Relaxed structures from a DFT study of one In atom on free-standing monolayer 1H-MoS2 with O in place of one S of the upper face

They can include metastable forms and reference structures, such as a clean host or a free molecule. Learned potentials proposed many of the starting structures, and made any amorphous part.

A slab (InMo27OS53, net moment 1 μB), relaxed in r2SCAN+rVV10:
82
Lattice="14.2758 8.2421 0 -14.2758 8.2421 0 0 0 17" pbc="T T F"
S 0.007 0.016 6.039
S -4.764 2.771 6.207
S -1.594 2.772 6.176
S 1.607 2.767 6.17
S 4.773 2.769 6.207
S -9.506 5.51 6.195
S -6.34 5.518 6.215
S -3.174 5.508 6.215
S 0.007 5.518 6.199
S 3.183 5.511 6.215
S 6.35 5.515 6.217
S 9.519 5.508 6.199
S -11.09 8.275 6.166
S -7.926 8.265 6.21
S -4.752 8.26 6.22
S -1.582 8.259 6.217
S 1.592 8.259 6.216
S 4.764 8.26 6.22
S 7.936 8.268 6.214
S 11.096 8.269 6.176
S -6.337 11.008 6.215
S -3.164 11.004 6.214
S 0.006 10.998 6.207
S 3.174 11.006 6.21
S 6.346 11.007 6.215
S -1.574 13.741 6.169
S 1.582 13.741 6.165
Mo -1.534 0.906 7.664
Mo 1.55 0.91 7.669
Mo 0.015 3.666 7.73
Mo -11.115 6.437 7.723
Mo 11.127 6.427 7.73
Mo 0.006 14.718 7.669
Mo -6.344 3.684 7.77
Mo -3.174 3.668 7.758
Mo 3.176 3.666 7.758
Mo 6.352 3.682 7.769
Mo -7.934 6.434 7.761
Mo -4.754 6.428 7.773
Mo -1.58 6.42 7.765
Mo 1.59 6.423 7.765
Mo 4.764 6.426 7.773
Mo 7.944 6.433 7.764
Mo -9.524 9.177 7.754
Mo -6.343 9.177 7.772
Mo -3.165 9.177 7.773
Mo 0.006 9.174 7.769
Mo 3.175 9.179 7.772
Mo 6.35 9.178 7.773
Mo 9.529 9.189 7.757
Mo -4.749 11.928 7.764
Mo -1.57 11.933 7.757
Mo 1.584 11.935 7.754
Mo 4.755 11.929 7.761
O 0.009 0.015 8.766
S -1.546 2.713 9.28
S 1.564 2.703 9.282
S -4.754 2.765 9.32
S 4.76 2.757 9.315
S -9.538 5.528 9.3
S -6.35 5.519 9.322
S -3.165 5.497 9.319
S 0.008 5.486 9.305
S 3.173 5.498 9.318
S 6.357 5.515 9.322
S 9.547 5.523 9.304
S -11.165 8.264 9.272
S -7.945 8.263 9.317
S -4.753 8.261 9.327
S -1.579 8.254 9.323
S 1.59 8.254 9.323
S 4.763 8.26 9.326
S 7.95 8.266 9.319
S 11.17 8.258 9.279
S -6.334 11.012 9.323
S -3.157 11.02 9.318
S 0.009 11.015 9.315
S 3.166 11.024 9.317
S 6.339 11.014 9.322
S -1.54 13.81 9.282
S 1.554 13.812 9.274
In -0.504 0.317 10.961

A slab (InMo27OS53, net moment 1 μB), relaxed in r2SCAN+rVV10:
82
Lattice="14.2758 8.2421 0 -14.2758 8.2421 0 0 0 17" pbc="T T F"
In 0 14.497 5.798
S -0.001 0.035 7.865
S -1.607 2.753 8.035
S 1.605 2.753 8.035
S -11.087 8.265 8.03
S 11.085 8.265 8.03
S -1.6 13.716 8.044
S 1.598 13.716 8.045
S -4.771 2.758 8.076
S 4.77 2.758 8.076
S -9.503 5.494 8.068
S -6.344 5.496 8.09
S -3.178 5.494 8.083
S -0.001 5.499 8.069
S 3.176 5.494 8.083
S 6.342 5.496 8.09
S 9.501 5.494 8.069
S -7.925 8.246 8.084
S -4.761 8.239 8.094
S -1.594 8.231 8.087
S 1.592 8.231 8.087
S 4.759 8.239 8.094
S 7.922 8.245 8.084
S -6.344 10.988 8.091
S -3.176 10.976 8.081
S -0.001 10.961 8.064
S 3.174 10.976 8.081
S 6.343 10.988 8.091
Mo 1.54 0.888 9.531
Mo 12.733 9.13 9.531
Mo -0.001 14.735 9.53
Mo -0.001 3.641 9.593
Mo -6.348 3.664 9.642
Mo -3.169 3.651 9.623
Mo 3.167 3.652 9.623
Mo 6.346 3.664 9.642
Mo -11.106 6.437 9.591
Mo -7.936 6.413 9.636
Mo -4.758 6.406 9.647
Mo -1.587 6.397 9.636
Mo 1.585 6.397 9.636
Mo 4.756 6.406 9.647
Mo 7.934 6.413 9.637
Mo 11.104 6.437 9.591
Mo -0.001 9.148 9.634
Mo -9.53 9.164 9.621
Mo -6.347 9.158 9.646
Mo -3.174 9.155 9.644
Mo 3.172 9.155 9.644
Mo 6.345 9.158 9.646
Mo 9.528 9.164 9.621
Mo -4.751 11.91 9.634
Mo -1.573 11.892 9.617
Mo 1.571 11.892 9.617
Mo 4.749 11.91 9.634
O -0.001 0.009 10.574
S -1.558 2.676 11.139
S 1.557 2.676 11.139
S -11.178 8.253 11.141
S 11.176 8.253 11.141
S -1.544 13.795 11.121
S 1.542 13.795 11.121
S -4.748 2.742 11.185
S 4.747 2.742 11.185
S -9.547 5.516 11.174
S -6.353 5.495 11.198
S -3.164 5.473 11.192
S -0.001 5.457 11.175
S 3.163 5.473 11.192
S 6.351 5.495 11.198
S 9.545 5.516 11.174
S -7.952 8.246 11.19
S -4.759 8.241 11.202
S -1.585 8.23 11.193
S 1.583 8.23 11.193
S 4.757 8.241 11.202
S 7.949 8.246 11.19
S -6.338 10.995 11.195
S -3.157 11.001 11.187
S -0.001 10.994 11.182
S 3.155 11.001 11.187
S 6.337 10.995 11.195

A slab (InMo27OS53, net moment 1 μB), relaxed in r2SCAN+rVV10:
82
Lattice="14.2758 8.2421 0 -14.2758 8.2421 0 0 0 17" pbc="T T F"
In -0.042 2.05 5.784
S -0.002 16.471 7.887
S -11.1 8.251 8.05
S -1.617 2.748 8.07
S 1.607 2.744 8.063
S 4.773 2.755 8.094
S -6.357 5.503 8.104
S -3.193 5.505 8.095
S -0.005 5.506 8.079
S 3.179 5.504 8.099
S 6.345 5.499 8.107
S 9.51 5.492 8.087
S -7.937 8.247 8.1
S -4.768 8.249 8.109
S -1.596 8.244 8.104
S 1.585 8.241 8.103
S 4.757 8.245 8.11
S 7.926 8.248 8.101
S 11.09 8.249 8.056
S -6.346 10.992 8.106
S -3.177 10.987 8.1
S -0.003 10.976 8.091
S 3.166 10.985 8.098
S 6.333 10.988 8.105
S 9.49 10.999 8.089
S -1.586 13.717 8.053
S 1.574 13.715 8.053
S 4.758 13.732 8.085
Mo -3.198 3.664 9.637
Mo 0.002 3.654 9.611
Mo 3.176 3.659 9.64
Mo -1.597 6.403 9.647
Mo 1.581 6.404 9.648
Mo -12.749 9.115 9.551
Mo 12.746 9.109 9.556
Mo -9.54 9.16 9.638
Mo 9.525 9.17 9.639
Mo -1.579 11.914 9.639
Mo 1.574 11.911 9.638
Mo -3.156 14.658 9.612
Mo -0.006 14.704 9.553
Mo 3.149 14.66 9.609
Mo 6.344 3.666 9.658
Mo -7.948 6.417 9.652
Mo -4.768 6.414 9.659
Mo 4.756 6.411 9.661
Mo 7.938 6.415 9.654
Mo -6.356 9.162 9.662
Mo -3.177 9.162 9.66
Mo -0.004 9.155 9.655
Mo 3.166 9.16 9.661
Mo 6.344 9.16 9.662
Mo -4.757 11.913 9.654
Mo 4.744 11.91 9.652
Mo 7.919 11.909 9.655
O 0.002 16.473 10.601
S -1.569 2.684 11.144
S -4.758 2.747 11.202
S 1.553 2.678 11.151
S 4.746 2.743 11.202
S -6.362 5.501 11.21
S -3.178 5.48 11.205
S -0.006 5.464 11.187
S 3.162 5.481 11.206
S 6.35 5.499 11.212
S 9.546 5.512 11.194
S -11.186 8.248 11.157
S -7.961 8.247 11.206
S -4.766 8.246 11.215
S -1.591 8.235 11.208
S 1.579 8.234 11.21
S 4.756 8.244 11.216
S 7.949 8.25 11.206
S 11.173 8.249 11.157
S -6.344 10.998 11.214
S -3.163 11.005 11.207
S -0.002 10.999 11.2
S 3.153 11.005 11.207
S 6.332 10.996 11.211
S -1.545 13.794 11.16
S 1.535 13.791 11.156
S 4.722 13.754 11.191

A slab (InMo27OS53, net moment 1 μB), relaxed in r2SCAN+rVV10:
82
Lattice="14.2758 8.2421 0 -14.2758 8.2421 0 0 0 17" pbc="T T F"
In 0.016 2.03 5.783
S -0.003 16.465 7.887
S -1.612 2.742 8.064
S 1.609 2.744 8.068
S -6.35 5.498 8.106
S -3.187 5.5 8.099
S -0.001 5.501 8.078
S 3.185 5.5 8.098
S 6.348 5.5 8.106
S -11.095 8.247 8.055
S -7.932 8.245 8.1
S -4.763 8.242 8.11
S -1.591 8.24 8.104
S 1.588 8.241 8.105
S 4.76 8.244 8.11
S 7.929 8.244 8.1
S 11.092 8.248 8.052
S -9.496 10.994 8.091
S -6.34 10.986 8.106
S -3.174 10.982 8.099
S -0.002 10.972 8.092
S 3.171 10.983 8.101
S 6.338 10.988 8.106
S 9.495 10.993 8.092
S -4.765 13.729 8.086
S -1.58 13.711 8.05
S 1.578 13.712 8.051
S 4.761 13.73 8.087
Mo -0.001 14.698 9.55
Mo -0.005 3.648 9.609
Mo -3.186 3.654 9.64
Mo 3.188 3.656 9.64
Mo -1.587 6.4 9.648
Mo 1.586 6.399 9.648
Mo -12.75 9.109 9.554
Mo 12.744 9.112 9.552
Mo -9.53 9.163 9.639
Mo 9.529 9.159 9.638
Mo -1.579 11.91 9.638
Mo 1.575 11.911 9.639
Mo -3.153 14.654 9.61
Mo 3.148 14.652 9.611
Mo 6.349 3.664 9.656
Mo -7.943 6.414 9.653
Mo -4.763 6.409 9.661
Mo 4.761 6.41 9.661
Mo 7.94 6.415 9.653
Mo -6.351 9.157 9.663
Mo -3.173 9.157 9.661
Mo -0.002 9.153 9.656
Mo 3.17 9.158 9.662
Mo 6.349 9.158 9.663
Mo -4.752 11.908 9.653
Mo 4.75 11.909 9.654
Mo 7.925 11.906 9.657
O -0.005 16.468 10.597
S 1.559 2.68 11.148
S -1.56 2.677 11.15
S -6.356 5.497 11.212
S -3.17 5.476 11.205
S -0.002 5.457 11.188
S 3.169 5.476 11.206
S 6.354 5.498 11.211
S -11.179 8.246 11.155
S -7.956 8.246 11.207
S -4.762 8.24 11.217
S -1.585 8.231 11.21
S 1.583 8.231 11.209
S 4.759 8.242 11.217
S 7.954 8.245 11.207
S 11.177 8.245 11.155
S -9.524 10.982 11.203
S -6.338 10.994 11.213
S -3.161 11.003 11.207
S -0.003 10.996 11.201
S 3.158 11.003 11.207
S 6.337 10.995 11.214
S 9.522 10.98 11.202
S -4.728 13.75 11.191
S -1.54 13.79 11.157
S 1.537 13.791 11.159
S 4.724 13.751 11.192
